Relaxed crystal structures

Ba2PtSb2 (C2/m), relaxed in r2SCAN+rVV10:
{"group": "C2/m", "cell": {"a": 12.683, "b": 4.495, "c": 12.39, "beta": 109.53}, "sites": [["Ba", "4i", 0.0775, 0, 0.3946], ["Ba", "4i", 0.3086, 0, 0.8622], ["Pt", "4i", 0.4267, 0, 0.1897], ["Sb", "4i", 0.0504, 0, 0.9094], ["Sb", "4i", 0.3414, 0, 0.3556]]}

SrRu2Sb2 (I4/mmm), relaxed in r2SCAN+rVV10:
{"group": "I4/mmm", "cell": {"a": 4.447, "c": 11.309}, "sites": [["Sr", "2a", 0, 0, 0], ["Ru", "4d", 0, 0.5, 0.25], ["Sb", "4e", 0, 0, 0.3639]]}

SrRu2Sb2 (I4/mmm), relaxed in PBEsol:
{"group": "I4/mmm", "cell": {"a": 4.43, "c": 11.257}, "sites": [["Sr", "2a", 0, 0, 0], ["Ru", "4d", 0, 0.5, 0.25], ["Sb", "4e", 0, 0, 0.3649]]}

SrPd2Sb2 (P4/nmm), relaxed in r2SCAN+rVV10:
{"group": "P4/nmm", "origin": 2, "cell": {"a": 4.647, "c": 10.706}, "sites": [["Sr", "2c", 0.25, 0.25, 0.2419], ["Pd", "2a", 0.75, 0.25, 0], ["Pd", "2c", 0.25, 0.25, 0.6279], ["Sb", "2b", 0.75, 0.25, 0.5], ["Sb", "2c", 0.25, 0.25, 0.8732]]}
